Relaxed structures from a DFT study of Si at the Σ5 (210)[001] symmetric tilt grain boundary in fcc Cu

They can include metastable forms and reference structures, such as a clean host or a free molecule. Learned potentials proposed many of the starting structures, and made any amorphous part.

A periodic cell (Cu180Si), relaxed in r2SCAN with the first 30 atoms held:
181
Lattice="10.727 0 0 3.5757 7.9954 0 0 0 24.6857" pbc="T T T"
Cu 2.682 3.903 0
Cu 6.257 3.903 0
Cu 9.833 3.903 0
Cu 4.47 7.901 0
Cu 8.045 7.901 0
Cu 11.621 7.901 0
Cu 4.47 2.358 1.133
Cu 8.045 2.358 1.133
Cu 11.621 2.358 1.133
Cu 6.257 6.355 1.133
Cu 9.833 6.355 1.133
Cu 13.409 6.355 1.133
Cu 2.682 0.771 1.672
Cu 6.257 0.771 1.672
Cu 9.833 0.771 1.672
Cu 4.47 4.769 1.672
Cu 8.045 4.769 1.672
Cu 11.621 4.769 1.672
Cu 2.682 0.771 23.013
Cu 6.257 0.771 23.013
Cu 9.833 0.771 23.013
Cu 4.47 4.769 23.013
Cu 8.045 4.769 23.013
Cu 11.621 4.769 23.013
Cu 4.47 2.358 23.553
Cu 8.045 2.358 23.553
Cu 11.621 2.358 23.553
Cu 6.257 6.355 23.553
Cu 9.833 6.355 23.553
Cu 13.409 6.355 23.553
Cu 2.681 3.204 2.553
Cu 6.257 3.202 2.554
Cu 9.833 3.202 2.552
Cu 4.469 7.199 2.552
Cu 8.045 7.199 2.552
Cu 11.621 7.198 2.557
Cu 0.893 1.559 3.389
Cu 4.467 1.562 3.393
Cu 8.044 1.562 3.387
Cu 2.678 5.556 3.397
Cu 6.257 5.555 3.393
Cu 9.834 5.555 3.397
Cu 4.465 3.974 4.144
Cu 8.047 3.971 4.148
Cu 11.62 3.975 4.149
Cu 6.255 7.971 4.136
Cu 9.83 7.971 4.14
Cu 13.409 7.971 4.139
Cu 2.675 2.375 4.947
Cu 6.254 2.374 4.949
Cu 9.838 2.376 4.946
Cu 4.469 6.369 4.945
Cu 8.042 6.368 4.946
Cu 11.619 6.369 4.962
Cu 8.046 0.772 5.737
Cu 0.897 0.768 5.755
Cu 4.459 0.765 5.753
Cu 2.676 4.763 5.774
Cu 6.254 4.756 5.756
Cu 9.834 4.759 5.775
Cu 4.457 3.161 6.535
Cu 8.051 3.155 6.541
Cu 11.621 3.168 6.548
Cu 6.252 7.159 6.526
Cu 9.822 7.156 6.53
Cu 13.418 7.161 6.526
Cu 2.675 1.564 7.346
Cu 6.244 1.552 7.329
Cu 9.844 1.564 7.337
Cu 4.476 5.548 7.338
Cu 8.033 5.546 7.335
Cu 11.616 5.552 7.38
Cu 6.254 3.927 8.133
Cu 8.028 7.949 8.135
Cu 4.48 7.958 8.145
Cu 11.619 7.964 8.075
Cu 9.831 3.948 8.18
Cu 2.676 3.958 8.179
Cu 8.038 2.339 8.915
Cu 4.465 2.358 8.914
Cu 11.622 2.385 8.932
Cu 6.252 6.36 8.903
Cu 9.791 6.353 8.911
Cu 13.443 6.359 8.894
Cu 2.677 0.743 9.742
Cu 6.229 0.738 9.722
Cu 9.853 0.74 9.722
Cu 4.513 4.702 9.727
Cu 7.999 4.699 9.715
Cu 11.602 4.74 9.83
Cu 11.623 7.217 10.369
Cu 2.702 3.137 10.626
Cu 6.265 3.134 10.645
Cu 9.805 3.127 10.631
Cu 4.503 7.158 10.613
Cu 7.994 7.181 10.592
Cu 0.886 1.529 11.198
Cu 8.036 1.53 11.203
Cu 4.474 1.555 11.206
Cu 2.799 5.533 11.167
Cu 9.655 5.536 11.212
Cu 6.263 5.553 11.197
Cu 2.683 0.009 12.338
Cu 11.672 3.764 12.316
Cu 4.512 3.967 12.331
Cu 9.823 7.994 12.334
Cu 13.402 7.984 12.35
Cu 7.998 3.964 12.351
Cu 11.597 6.14 12.377
Cu 0.908 1.555 13.482
Cu 4.476 1.562 13.477
Cu 8.035 1.57 13.485
Si 9.69 5.526 13.52
Cu 2.853 5.563 13.505
Cu 6.213 5.573 13.474
Cu 2.712 3.163 14.049
Cu 6.246 3.152 14.047
Cu 9.825 3.163 14.023
Cu 8.028 7.16 14.041
Cu 4.511 7.197 14.091
Cu 11.644 7.275 14.338
Cu 11.614 4.775 14.824
Cu 2.7 0.746 14.937
Cu 8.005 4.719 14.931
Cu 6.228 0.775 14.975
Cu 9.867 0.783 14.963
Cu 4.513 4.715 14.973
Cu 11.638 2.407 15.747
Cu 4.46 2.371 15.774
Cu 8.046 2.362 15.77
Cu 6.259 6.371 15.777
Cu 9.798 6.372 15.76
Cu 13.453 6.383 15.789
Cu 6.267 3.941 16.541
Cu 2.673 3.979 16.499
Cu 9.84 3.955 16.511
Cu 4.489 7.977 16.541
Cu 8.029 7.958 16.547
Cu 11.626 7.987 16.622
Cu 2.68 1.576 17.339
Cu 9.854 1.577 17.349
Cu 8.038 5.553 17.345
Cu 11.62 5.569 17.298
Cu 6.245 1.565 17.36
Cu 4.482 5.563 17.35
Cu 4.46 3.175 18.145
Cu 8.053 3.162 18.144
Cu 11.63 3.18 18.135
Cu 9.823 7.163 18.149
Cu 6.256 7.168 18.16
Cu 13.424 7.173 18.162
Cu 0.902 0.777 18.931
Cu 4.462 0.772 18.932
Cu 2.677 4.772 18.91
Cu 6.259 4.761 18.928
Cu 9.84 4.766 18.909
Cu 8.05 0.781 18.952
Cu 2.681 2.383 19.736
Cu 6.254 2.38 19.738
Cu 9.843 2.382 19.738
Cu 4.472 6.374 19.741
Cu 8.046 6.372 19.737
Cu 11.621 6.376 19.721
Cu 4.465 3.979 20.541
Cu 8.051 3.975 20.538
Cu 11.623 3.981 20.537
Cu 6.259 7.975 20.549
Cu 9.832 7.975 20.542
Cu 13.413 7.978 20.549
Cu 0.898 1.564 21.296
Cu 4.469 1.565 21.293
Cu 8.047 1.565 21.3
Cu 2.679 5.56 21.289
Cu 6.26 5.557 21.293
Cu 9.837 5.56 21.287
Cu 2.681 3.206 22.134
Cu 6.257 3.204 22.131
Cu 9.836 3.206 22.132
Cu 4.47 7.201 22.134
Cu 8.047 7.201 22.132
Cu 11.62 7.2 22.128

A periodic cell (Cu179Si), relaxed in r2SCAN with the first 30 atoms held:
180
Lattice="10.727 0 0 3.5757 7.9954 0 0 0 24.6857" pbc="T T T"
Cu 2.682 3.903 0
Cu 6.257 3.903 0
Cu 9.833 3.903 0
Cu 4.47 7.901 0
Cu 8.045 7.901 0
Cu 11.621 7.901 0
Cu 4.47 2.358 1.133
Cu 8.045 2.358 1.133
Cu 11.621 2.358 1.133
Cu 6.257 6.355 1.133
Cu 9.833 6.355 1.133
Cu 13.409 6.355 1.133
Cu 2.682 0.771 1.672
Cu 6.257 0.771 1.672
Cu 9.833 0.771 1.672
Cu 4.47 4.769 1.672
Cu 8.045 4.769 1.672
Cu 11.621 4.769 1.672
Cu 2.682 0.771 23.013
Cu 6.257 0.771 23.013
Cu 9.833 0.771 23.013
Cu 4.47 4.769 23.013
Cu 8.045 4.769 23.013
Cu 11.621 4.769 23.013
Cu 4.47 2.358 23.553
Cu 8.045 2.358 23.553
Cu 11.621 2.358 23.553
Cu 6.257 6.355 23.553
Cu 9.833 6.355 23.553
Cu 13.409 6.355 23.553
Cu 2.682 3.206 2.562
Cu 6.258 3.205 2.562
Cu 9.833 3.205 2.562
Cu 4.469 7.202 2.563
Cu 8.046 7.202 2.562
Cu 11.621 7.203 2.562
Cu 0.893 1.566 3.405
Cu 4.47 1.566 3.403
Cu 8.045 1.567 3.403
Cu 2.682 5.565 3.403
Cu 6.257 5.564 3.404
Cu 9.832 5.564 3.404
Cu 4.468 3.984 4.156
Cu 8.046 3.983 4.157
Cu 11.62 3.983 4.155
Cu 6.257 7.98 4.157
Cu 9.833 7.98 4.157
Cu 13.407 7.98 4.157
Cu 2.682 2.384 4.968
Cu 6.257 2.385 4.966
Cu 9.832 2.384 4.968
Cu 4.469 6.382 4.968
Cu 8.044 6.381 4.968
Cu 11.62 6.382 4.969
Cu 0.892 0.778 5.784
Cu 4.469 0.779 5.782
Cu 8.044 0.779 5.782
Cu 2.677 4.778 5.781
Cu 6.257 4.776 5.783
Cu 9.834 4.776 5.783
Cu 4.47 3.18 6.557
Cu 8.045 3.179 6.558
Cu 11.619 3.18 6.557
Cu 6.257 7.176 6.559
Cu 9.832 7.176 6.559
Cu 13.408 7.178 6.559
Cu 2.681 1.574 7.372
Cu 6.256 1.575 7.37
Cu 9.832 1.575 7.372
Cu 4.467 5.571 7.369
Cu 8.046 5.568 7.372
Cu 11.618 5.576 7.377
Cu 2.679 3.977 8.177
Cu 6.257 3.969 8.185
Cu 9.831 3.975 8.186
Cu 4.468 7.969 8.188
Cu 8.046 7.97 8.186
Cu 11.618 7.975 8.182
Cu 4.467 2.394 8.938
Cu 8.045 2.394 8.937
Cu 11.619 2.392 8.938
Cu 6.26 6.378 8.928
Cu 9.823 6.396 8.943
Cu 13.412 6.397 8.941
Cu 2.681 0.744 9.762
Cu 6.251 0.766 9.78
Cu 9.835 0.76 9.781
Cu 8.044 4.746 9.787
Cu 4.468 4.76 9.777
Cu 11.617 4.757 9.773
Cu 2.679 3.212 10.643
Cu 6.241 3.194 10.683
Cu 9.848 3.185 10.676
Cu 4.469 7.189 10.698
Cu 8.045 7.191 10.699
Cu 11.615 7.196 10.653
Cu 0.919 1.593 11.211
Cu 4.442 1.601 11.212
Cu 8.043 1.615 11.206
Cu 2.671 5.609 11.209
Cu 6.257 5.61 11.212
Cu 9.837 5.6 11.208
Si 2.685 0.062 12.343
Cu 6.294 0.069 12.342
Cu 9.791 0.064 12.341
Cu 4.454 4.063 12.343
Cu 8.051 4.058 12.342
Cu 11.628 4.054 12.342
Cu 0.917 1.602 13.475
Cu 4.446 1.609 13.475
Cu 8.044 1.621 13.476
Cu 2.671 5.613 13.476
Cu 6.261 5.621 13.474
Cu 9.839 5.607 13.474
Cu 2.678 3.216 14.041
Cu 6.243 3.202 14.001
Cu 9.847 3.191 14.008
Cu 4.467 7.195 13.983
Cu 8.05 7.2 13.987
Cu 11.616 7.201 14.03
Cu 2.682 0.75 14.92
Cu 6.254 0.772 14.905
Cu 9.833 0.765 14.904
Cu 4.47 4.767 14.905
Cu 8.047 4.753 14.899
Cu 11.617 4.762 14.912
Cu 4.469 2.402 15.747
Cu 8.044 2.401 15.746
Cu 11.618 2.398 15.748
Cu 9.824 6.403 15.74
Cu 13.411 6.401 15.744
Cu 6.259 6.387 15.756
Cu 2.68 3.981 16.506
Cu 6.258 3.977 16.497
Cu 9.831 3.98 16.5
Cu 4.465 7.974 16.496
Cu 8.048 7.977 16.497
Cu 11.619 7.979 16.502
Cu 2.681 1.579 17.31
Cu 6.258 1.58 17.315
Cu 9.831 1.58 17.313
Cu 4.468 5.575 17.314
Cu 8.049 5.575 17.312
Cu 11.618 5.579 17.308
Cu 4.47 3.185 18.127
Cu 8.045 3.184 18.126
Cu 11.618 3.184 18.128
Cu 6.258 7.183 18.125
Cu 9.833 7.181 18.127
Cu 13.407 7.182 18.126
Cu 0.893 0.781 18.901
Cu 4.47 0.783 18.901
Cu 8.044 0.782 18.904
Cu 2.679 4.779 18.904
Cu 6.258 4.779 18.9
Cu 9.835 4.779 18.903
Cu 2.681 2.386 19.715
Cu 6.257 2.387 19.718
Cu 9.832 2.386 19.718
Cu 4.47 6.384 19.716
Cu 8.045 6.385 19.716
Cu 11.62 6.383 19.717
Cu 4.469 3.984 20.528
Cu 8.046 3.986 20.528
Cu 11.62 3.984 20.53
Cu 6.257 7.984 20.528
Cu 9.833 7.983 20.529
Cu 13.408 7.982 20.529
Cu 0.894 1.567 21.281
Cu 4.47 1.567 21.282
Cu 8.045 1.567 21.283
Cu 2.682 5.564 21.282
Cu 6.258 5.565 21.281
Cu 9.832 5.565 21.282
Cu 2.682 3.203 22.123
Cu 6.258 3.207 22.123
Cu 9.833 3.205 22.124
Cu 4.47 7.203 22.122
Cu 8.045 7.203 22.123
Cu 11.62 7.202 22.124

A slab (Cu180Si), relaxed in r2SCAN with the first 30 atoms held:
181
Lattice="10.727 0 0 3.5757 7.9954 0 0 0 36.25" pbc="T T F"
Cu 2.678 0.809 16.051
Cu 6.254 0.809 16.051
Cu 9.829 0.809 16.051
Cu 4.466 4.806 16.051
Cu 8.042 4.806 16.051
Cu 11.617 4.806 16.051
Cu 4.466 2.399 16.594
Cu 8.042 2.399 16.594
Cu 11.617 2.399 16.594
Cu 6.254 6.396 16.594
Cu 9.829 6.396 16.594
Cu 13.405 6.396 16.594
Cu 2.678 3.949 17.728
Cu 6.254 3.949 17.728
Cu 9.829 3.949 17.728
Cu 4.466 7.947 17.728
Cu 8.042 7.947 17.728
Cu 11.617 7.947 17.728
Cu 4.466 2.401 18.861
Cu 8.042 2.401 18.861
Cu 11.617 2.401 18.861
Cu 6.254 6.399 18.861
Cu 9.829 6.399 18.861
Cu 13.405 6.399 18.861
Cu 2.678 0.811 19.405
Cu 6.254 0.811 19.405
Cu 9.829 0.811 19.405
Cu 4.466 4.809 19.405
Cu 8.042 4.809 19.405
Cu 11.617 4.809 19.405
Si 11.618 3.978 5.858
Cu 0.885 1.652 6.41
Cu 4.506 1.581 6.476
Cu 7.996 1.604 6.478
Cu 2.613 5.562 6.454
Cu 6.246 5.637 6.489
Cu 9.892 5.556 6.454
Cu 2.735 3.173 7.112
Cu 9.774 3.176 7.118
Cu 4.43 7.202 7.144
Cu 6.245 3.212 7.17
Cu 8.077 7.174 7.152
Cu 11.61 7.213 7.171
Cu 2.673 0.769 7.876
Cu 6.251 0.778 7.93
Cu 9.827 0.783 7.894
Cu 4.462 4.8 7.915
Cu 8.035 4.79 7.913
Cu 11.617 4.83 8.079
Cu 4.467 2.413 8.757
Cu 8.033 2.413 8.764
Cu 11.617 2.412 8.757
Cu 6.251 6.423 8.758
Cu 9.813 6.418 8.777
Cu 13.417 6.427 8.771
Cu 0.894 0.027 9.541
Cu 4.456 0.016 9.559
Cu 8.041 0.005 9.564
Cu 2.697 4.007 9.558
Cu 6.251 4.013 9.561
Cu 9.808 4.004 9.559
Cu 2.679 1.609 10.336
Cu 9.828 1.604 10.338
Cu 6.251 1.599 10.353
Cu 4.473 5.611 10.354
Cu 8.03 5.604 10.358
Cu 11.619 5.62 10.402
Cu 4.468 3.206 11.157
Cu 8.036 3.202 11.16
Cu 11.618 3.208 11.153
Cu 6.25 7.206 11.155
Cu 9.82 7.205 11.169
Cu 13.416 7.209 11.163
Cu 0.893 0.814 11.942
Cu 4.458 0.812 11.952
Cu 8.044 0.807 11.951
Cu 2.685 4.809 11.951
Cu 6.251 4.806 11.958
Cu 9.823 4.806 11.951
Cu 2.678 2.416 12.753
Cu 6.252 2.413 12.754
Cu 9.829 2.415 12.752
Cu 4.469 6.415 12.764
Cu 8.035 6.415 12.761
Cu 11.618 6.422 12.777
Cu 2.674 0.017 13.567
Cu 6.251 0.019 13.566
Cu 9.835 0.019 13.567
Cu 4.466 4.011 13.567
Cu 8.041 4.013 13.566
Cu 11.617 4.016 13.565
Cu 0.89 1.604 14.321
Cu 4.465 1.601 14.328
Cu 8.041 1.599 14.325
Cu 2.68 5.6 14.325
Cu 6.253 5.597 14.33
Cu 9.827 5.599 14.324
Cu 2.678 3.241 15.163
Cu 6.255 3.238 15.161
Cu 9.829 3.24 15.164
Cu 4.467 7.241 15.169
Cu 8.041 7.239 15.164
Cu 11.617 7.242 15.169
Cu 2.678 3.24 20.295
Cu 6.254 3.241 20.294
Cu 9.829 3.241 20.295
Cu 4.466 7.239 20.295
Cu 8.041 7.239 20.294
Cu 11.617 7.238 20.297
Cu 0.889 1.603 21.132
Cu 4.465 1.602 21.133
Cu 8.041 1.602 21.132
Cu 2.678 5.6 21.133
Cu 6.253 5.6 21.133
Cu 9.829 5.6 21.133
Cu 2.676 0.019 21.886
Cu 6.252 0.018 21.885
Cu 9.828 0.019 21.886
Cu 4.465 4.017 21.886
Cu 8.04 4.017 21.885
Cu 11.616 4.017 21.884
Cu 2.676 2.418 22.704
Cu 6.251 2.418 22.702
Cu 9.827 2.418 22.704
Cu 4.463 6.415 22.705
Cu 8.039 6.415 22.704
Cu 11.615 6.415 22.705
Cu 0.888 0.811 23.507
Cu 4.463 0.811 23.507
Cu 8.039 0.811 23.507
Cu 2.675 4.808 23.508
Cu 6.251 4.809 23.507
Cu 9.827 4.808 23.507
Cu 4.464 3.212 24.292
Cu 8.039 3.212 24.292
Cu 11.614 3.212 24.291
Cu 6.251 7.209 24.293
Cu 9.827 7.209 24.292
Cu 13.403 7.209 24.292
Cu 2.675 1.609 25.104
Cu 6.251 1.608 25.103
Cu 9.826 1.608 25.103
Cu 4.463 5.606 25.104
Cu 8.039 5.606 25.104
Cu 11.614 5.606 25.105
Cu 0.886 0.006 25.905
Cu 4.462 0.006 25.905
Cu 8.037 0.005 25.905
Cu 2.674 4.003 25.905
Cu 6.25 4.003 25.906
Cu 9.826 4.003 25.905
Cu 4.461 2.418 26.695
Cu 8.037 2.418 26.695
Cu 11.612 2.418 26.693
Cu 6.249 6.416 26.695
Cu 9.825 6.416 26.694
Cu 13.4 6.416 26.695
Cu 2.673 0.823 27.49
Cu 6.248 0.823 27.49
Cu 9.824 0.823 27.49
Cu 4.461 4.82 27.49
Cu 8.037 4.82 27.49
Cu 11.612 4.82 27.491
Cu 2.672 3.188 28.344
Cu 6.248 3.188 28.345
Cu 9.824 3.188 28.344
Cu 4.461 7.186 28.344
Cu 8.036 7.186 28.345
Cu 11.611 7.186 28.345
Cu 0.885 1.607 29.088
Cu 4.46 1.607 29.09
Cu 8.036 1.607 29.09
Cu 2.672 5.604 29.09
Cu 6.248 5.604 29.09
Cu 9.824 5.604 29.09
Cu 2.672 0.025 29.768
Cu 6.248 0.025 29.769
Cu 9.824 0.025 29.767
Cu 4.46 4.023 29.768
Cu 8.036 4.023 29.768
Cu 11.611 4.023 29.768

A slab (Cu179Si), relaxed in r2SCAN with the first 30 atoms held:
180
Lattice="10.727 0 0 3.5757 7.9954 0 0 0 36.25" pbc="T T F"
Cu 2.678 0.809 16.051
Cu 6.254 0.809 16.051
Cu 9.829 0.809 16.051
Cu 4.466 4.806 16.051
Cu 8.042 4.806 16.051
Cu 11.617 4.806 16.051
Cu 4.466 2.399 16.594
Cu 8.042 2.399 16.594
Cu 11.617 2.399 16.594
Cu 6.254 6.396 16.594
Cu 9.829 6.396 16.594
Cu 13.405 6.396 16.594
Cu 2.678 3.949 17.728
Cu 6.254 3.949 17.728
Cu 9.829 3.949 17.728
Cu 4.466 7.947 17.728
Cu 8.042 7.947 17.728
Cu 11.617 7.947 17.728
Cu 4.466 2.401 18.861
Cu 8.042 2.401 18.861
Cu 11.617 2.401 18.861
Cu 6.254 6.399 18.861
Cu 9.829 6.399 18.861
Cu 13.405 6.399 18.861
Cu 2.678 0.811 19.405
Cu 6.254 0.811 19.405
Cu 9.829 0.811 19.405
Cu 4.466 4.809 19.405
Cu 8.042 4.809 19.405
Cu 11.617 4.809 19.405
Cu 4.493 1.634 6.491
Cu 8.008 1.638 6.492
Cu 2.661 5.623 6.483
Cu 6.259 5.612 6.485
Cu 9.837 5.609 6.483
Si 0.891 1.595 6.599
Cu 2.62 3.182 7.127
Cu 9.887 3.174 7.129
Cu 4.468 7.23 7.099
Cu 6.247 3.213 7.171
Cu 8.054 7.189 7.166
Cu 11.599 7.202 7.171
Cu 2.697 0.783 7.904
Cu 6.249 0.789 7.925
Cu 9.81 0.781 7.902
Cu 4.447 4.786 7.887
Cu 8.058 4.763 7.894
Cu 11.616 4.8 7.932
Cu 4.457 2.432 8.766
Cu 8.045 2.422 8.769
Cu 11.618 2.435 8.842
Cu 6.251 6.41 8.752
Cu 9.824 6.409 8.768
Cu 13.408 6.415 8.757
Cu 0.89 0.019 9.538
Cu 4.467 0.015 9.557
Cu 8.037 0.012 9.56
Cu 2.684 4.018 9.559
Cu 6.251 4.016 9.556
Cu 9.823 4.014 9.561
Cu 4.469 5.609 10.341
Cu 8.034 5.602 10.346
Cu 2.688 1.606 10.357
Cu 6.253 1.609 10.352
Cu 9.819 1.605 10.358
Cu 11.619 5.6 10.355
Cu 6.251 7.205 11.147
Cu 13.408 7.203 11.149
Cu 4.469 3.209 11.16
Cu 8.036 3.206 11.162
Cu 11.618 3.215 11.193
Cu 9.827 7.2 11.155
Cu 0.89 0.81 11.942
Cu 4.466 0.81 11.952
Cu 8.039 0.807 11.953
Cu 2.684 4.809 11.953
Cu 6.251 4.809 11.95
Cu 9.823 4.808 11.954
Cu 8.037 6.415 12.749
Cu 2.682 2.417 12.76
Cu 6.252 2.415 12.76
Cu 9.825 2.416 12.761
Cu 4.467 6.415 12.753
Cu 11.619 6.412 12.752
Cu 2.677 0.015 13.563
Cu 6.253 0.014 13.562
Cu 9.832 0.016 13.563
Cu 4.468 4.015 13.568
Cu 8.039 4.016 13.567
Cu 11.617 4.02 13.581
Cu 0.891 1.602 14.322
Cu 4.466 1.599 14.327
Cu 8.041 1.6 14.327
Cu 2.682 5.6 14.324
Cu 6.254 5.6 14.326
Cu 9.826 5.601 14.323
Cu 2.68 3.241 15.164
Cu 6.254 3.241 15.165
Cu 9.828 3.24 15.164
Cu 4.466 7.239 15.162
Cu 8.042 7.237 15.162
Cu 11.617 7.236 15.16
Cu 2.678 3.24 20.294
Cu 6.254 3.241 20.294
Cu 9.829 3.241 20.295
Cu 4.466 7.238 20.294
Cu 8.042 7.238 20.294
Cu 11.616 7.238 20.296
Cu 0.89 1.602 21.134
Cu 4.465 1.602 21.133
Cu 8.041 1.602 21.133
Cu 2.677 5.599 21.132
Cu 6.253 5.6 21.132
Cu 9.829 5.6 21.134
Cu 2.677 0.018 21.884
Cu 6.252 0.019 21.887
Cu 9.828 0.018 21.884
Cu 4.464 4.015 21.885
Cu 8.04 4.015 21.885
Cu 11.616 4.015 21.884
Cu 2.675 2.417 22.703
Cu 6.251 2.417 22.703
Cu 9.828 2.416 22.703
Cu 4.464 6.414 22.703
Cu 8.04 6.414 22.703
Cu 11.615 6.414 22.704
Cu 0.888 0.809 23.509
Cu 4.463 0.809 23.507
Cu 8.04 0.809 23.507
Cu 2.675 4.807 23.508
Cu 6.251 4.807 23.506
Cu 9.827 4.806 23.508
Cu 4.463 3.209 24.291
Cu 8.04 3.209 24.291
Cu 11.614 3.209 24.291
Cu 6.251 7.207 24.291
Cu 9.827 7.207 24.293
Cu 13.403 7.207 24.292
Cu 2.675 1.606 25.103
Cu 6.251 1.606 25.103
Cu 9.827 1.606 25.103
Cu 4.463 5.603 25.103
Cu 8.039 5.603 25.104
Cu 11.614 5.603 25.104
Cu 0.887 0.002 25.906
Cu 4.462 0.003 25.905
Cu 8.038 0.003 25.904
Cu 2.674 4 25.905
Cu 6.25 4 25.904
Cu 9.826 4 25.907
Cu 4.461 2.415 26.694
Cu 8.038 2.415 26.694
Cu 11.612 2.415 26.694
Cu 6.249 6.413 26.694
Cu 9.825 6.413 26.695
Cu 13.401 6.413 26.694
Cu 2.673 0.82 27.49
Cu 6.249 0.82 27.489
Cu 9.825 0.82 27.489
Cu 4.461 4.817 27.49
Cu 8.037 4.817 27.49
Cu 11.612 4.817 27.491
Cu 2.672 3.185 28.345
Cu 6.249 3.185 28.344
Cu 9.824 3.185 28.346
Cu 4.461 7.182 28.345
Cu 8.036 7.183 28.344
Cu 11.612 7.183 28.344
Cu 0.885 1.604 29.09
Cu 4.46 1.604 29.089
Cu 8.037 1.604 29.089
Cu 2.673 5.601 29.09
Cu 6.249 5.602 29.09
Cu 9.824 5.601 29.09
Cu 2.672 0.023 29.769
Cu 6.248 0.023 29.766
Cu 9.825 0.023 29.768
Cu 4.46 4.02 29.767
Cu 8.036 4.019 29.768
Cu 11.612 4.02 29.77

A slab (Cu179Si), relaxed in r2SCAN with the first 30 atoms held:
180
Lattice="10.727 0 0 3.5757 7.9954 0 0 0 36.25" pbc="T T F"
Cu 2.678 0.809 16.051
Cu 6.254 0.809 16.051
Cu 9.829 0.809 16.051
Cu 4.466 4.806 16.051
Cu 8.042 4.806 16.051
Cu 11.617 4.806 16.051
Cu 4.466 2.399 16.594
Cu 8.042 2.399 16.594
Cu 11.617 2.399 16.594
Cu 6.254 6.396 16.594
Cu 9.829 6.396 16.594
Cu 13.405 6.396 16.594
Cu 2.678 3.949 17.728
Cu 6.254 3.949 17.728
Cu 9.829 3.949 17.728
Cu 4.466 7.947 17.728
Cu 8.042 7.947 17.728
Cu 11.617 7.947 17.728
Cu 4.466 2.401 18.861
Cu 8.042 2.401 18.861
Cu 11.617 2.401 18.861
Cu 6.254 6.399 18.861
Cu 9.829 6.399 18.861
Cu 13.405 6.399 18.861
Cu 2.678 0.811 19.405
Cu 6.254 0.811 19.405
Cu 9.829 0.811 19.405
Cu 4.466 4.809 19.405
Cu 8.042 4.809 19.405
Cu 11.617 4.809 19.405
Cu 0.888 1.623 6.486
Cu 4.463 1.623 6.488
Cu 8.04 1.623 6.487
Cu 2.676 5.62 6.487
Cu 6.251 5.621 6.488
Cu 9.826 5.62 6.487
Cu 2.675 3.204 7.16
Cu 6.251 3.204 7.162
Cu 9.827 3.204 7.161
Cu 4.463 7.202 7.161
Cu 8.039 7.202 7.161
Cu 11.615 7.202 7.161
Cu 2.675 0.789 7.909
Cu 6.251 0.789 7.91
Cu 9.828 0.789 7.909
Cu 4.463 4.786 7.91
Cu 8.039 4.787 7.911
Cu 11.615 4.787 7.909
Cu 4.463 2.423 8.765
Cu 8.039 2.422 8.765
Cu 11.615 2.422 8.765
Cu 6.251 6.42 8.766
Cu 9.827 6.421 8.765
Cu 13.403 6.42 8.765
Cu 0.888 0.018 9.559
Cu 4.463 0.018 9.559
Cu 8.04 0.018 9.558
Cu 2.676 4.016 9.559
Cu 6.252 4.016 9.559
Cu 9.828 4.016 9.558
Cu 2.676 1.607 10.348
Cu 6.253 1.607 10.349
Cu 9.829 1.607 10.348
Cu 4.464 5.605 10.349
Cu 8.04 5.605 10.349
Cu 11.616 5.605 10.349
Cu 4.465 3.206 11.156
Cu 8.041 3.207 11.156
Cu 11.616 3.207 11.157
Cu 6.253 7.204 11.157
Cu 9.829 7.204 11.156
Cu 13.404 7.204 11.157
Cu 0.889 0.812 11.951
Cu 4.465 0.812 11.952
Cu 8.041 0.812 11.951
Cu 2.677 4.809 11.952
Cu 6.253 4.81 11.951
Cu 9.829 4.809 11.951
Cu 2.676 2.417 12.755
Cu 6.253 2.417 12.756
Cu 9.828 2.417 12.754
Cu 4.465 6.415 12.756
Cu 8.04 6.415 12.756
Cu 11.616 6.415 12.756
Cu 2.677 0.018 13.564
Cu 6.253 0.018 13.563
Cu 9.828 0.018 13.564
Cu 4.465 4.015 13.563
Cu 8.041 4.015 13.563
Cu 11.616 4.015 13.564
Cu 0.889 1.602 14.327
Cu 4.465 1.602 14.326
Cu 8.041 1.602 14.326
Cu 2.677 5.599 14.327
Cu 6.253 5.599 14.326
Cu 9.829 5.6 14.326
Cu 2.678 3.241 15.161
Cu 6.254 3.241 15.162
Cu 9.829 3.241 15.16
Cu 4.465 7.239 15.162
Cu 8.041 7.239 15.163
Cu 11.617 7.239 15.163
Cu 2.678 3.244 20.289
Cu 6.254 3.243 20.292
Cu 9.83 3.244 20.289
Cu 4.466 7.24 20.293
Cu 8.041 7.238 20.295
Cu 11.618 7.238 20.296
Cu 0.89 1.603 21.135
Cu 4.466 1.602 21.13
Cu 8.042 1.602 21.131
Cu 2.678 5.6 21.134
Cu 6.253 5.601 21.133
Cu 9.831 5.601 21.135
Cu 2.677 0.019 21.89
Cu 6.254 0.019 21.883
Cu 9.829 0.019 21.889
Cu 4.466 4.018 21.886
Cu 8.041 4.019 21.885
Cu 11.618 4.016 21.892
Cu 2.679 2.42 22.694
Cu 6.252 2.421 22.699
Cu 9.828 2.421 22.693
Cu 4.464 6.417 22.705
Cu 8.042 6.417 22.706
Cu 11.616 6.414 22.706
Cu 0.888 0.81 23.511
Cu 4.469 0.812 23.505
Cu 8.037 0.811 23.505
Cu 2.676 4.809 23.512
Cu 6.253 4.813 23.509
Cu 9.829 4.807 23.512
Cu 4.466 3.217 24.29
Cu 8.039 3.215 24.289
Cu 11.616 3.205 24.302
Cu 6.256 7.21 24.298
Cu 9.828 7.207 24.291
Cu 13.399 7.208 24.297
Cu 2.683 1.615 25.086
Cu 6.254 1.612 25.1
Cu 9.82 1.613 25.086
Cu 4.462 5.606 25.107
Cu 8.045 5.608 25.107
Cu 11.613 5.602 25.109
Cu 0.888 0.001 25.896
Cu 4.47 0.008 25.904
Cu 8.035 0.005 25.906
Cu 2.674 4.001 25.915
Cu 6.254 4.015 25.903
Cu 9.829 4.001 25.915
Cu 4.474 2.427 26.689
Cu 8.032 2.423 26.69
Cu 11.613 2.41 26.71
Cu 6.258 6.419 26.7
Cu 9.829 6.419 26.704
Cu 13.395 6.417 26.699
Cu 2.685 0.837 27.458
Cu 6.252 0.823 27.489
Cu 9.818 0.832 27.46
Cu 4.455 4.831 27.496
Cu 8.049 4.826 27.498
Cu 11.614 4.83 27.499
Cu 6.25 3.217 28.332
Cu 4.458 7.193 28.337
Cu 2.695 3.172 28.364
Cu 9.81 3.165 28.37
Cu 8.034 7.198 28.361
Cu 11.626 7.197 28.363
Si 0.89 1.618 29.077
Cu 4.507 1.62 29.095
Cu 7.994 1.617 29.095
Cu 2.657 5.616 29.105
Cu 6.253 5.637 29.097
Cu 9.846 5.597 29.101
Cu 6.253 0.008 29.779
Cu 2.642 0.11 29.751
Cu 9.859 0.109 29.755
Cu 11.62 3.941 29.769
Cu 8.024 4.044 29.775
Cu 4.474 4.051 29.771
